Monoclinic CsRbLi2ZrSe4 from first principles

This crystal was derived from Cs2Li2HfSe4 (C222; itself a constructed crystal) by replacing 50% of the Cs by Rb in an ordered pattern, then replacing Hf by Zr.

Our DFT code relaxed the cell in HSE06, with our DFT code's soft PAW datasets, plane waves to 420 eV, Gaussian smearing of 0.02 eV, and energies, forces and stresses corrected to twice the k-points along each axis by r2SCAN's change. A copy was also relaxed with r2SCAN (our DFT code) and the machine-learned potential PET-OMAD-S+D3(BJ).

Computing times, on virtual CPUs of a shared AMD EPYC server
Method | k-points | One run
HSE06 (our DFT code) | 3×3×3 | 70 s on 2 CPUs
r2SCAN (our DFT code) | 5×5×4 | 1.8 min on 1 CPU
r2SCAN+D3(BJ) (our DFT code) | 5×5×4 | 81 s on 1 CPU
N12-SX (VASP) | 3×3×2 | not given
PET-OMAD-S+D3(BJ) | n/a | under 1 s on 1 CPU
One run is the wall time to compute the 9-atom cell from scratch, at fixed geometry with those k-points, plus any analysis of its bands, orbitals and charges, which differs between methods. Semilocal runs correct the energies, forces and stresses of HSE06 (our DFT code) for a coarse k-mesh, and a single run's time leaves them out.

The HSE06 k-mesh is coarse, which can put its gap about 0.05 eV off.

The crystal is monoclinic (P2). Its primitive cell in POSCAR format:
CsRbLi2ZrSe4
1.0
3.0714 -7.0418 0
3.2934 7.1411 0
0 0 6.337
Li Se Rb Cs Zr
2 4 1 1 1
Direct
0 0 0.0026
0.5 0.5 0.5018
0.8375 0.6405 0.7694
0.1625 0.3595 0.7694
0.6272 0.8239 0.2347
0.3728 0.1761 0.2347
0 0.5 0.2536
0.5 0 0.7319
0.5 0.5 0.0018

Property | Method and value
Band gap (eV) | HSE06 gives 3.44, r2SCAN gives 2.90
Formation energy (eV/atom) | HSE06 gives −1.465, r2SCAN gives −1.534, PET-OMAD-S+D3(BJ) gives −1.293
Volume per atom (Å³) | HSE06 gives 31.77, r2SCAN gives 31.43, PET-OMAD-S+D3(BJ) gives 27.58
Bulk modulus (GPa) | PET-OMAD-S+D3(BJ) gives 22

In HSE06 the gap is direct.

At 0 K, HSE06 finds no imaginary vibration at the zone centre, though PBEsol in our DFT code finds a vibration that is very soft or unstable.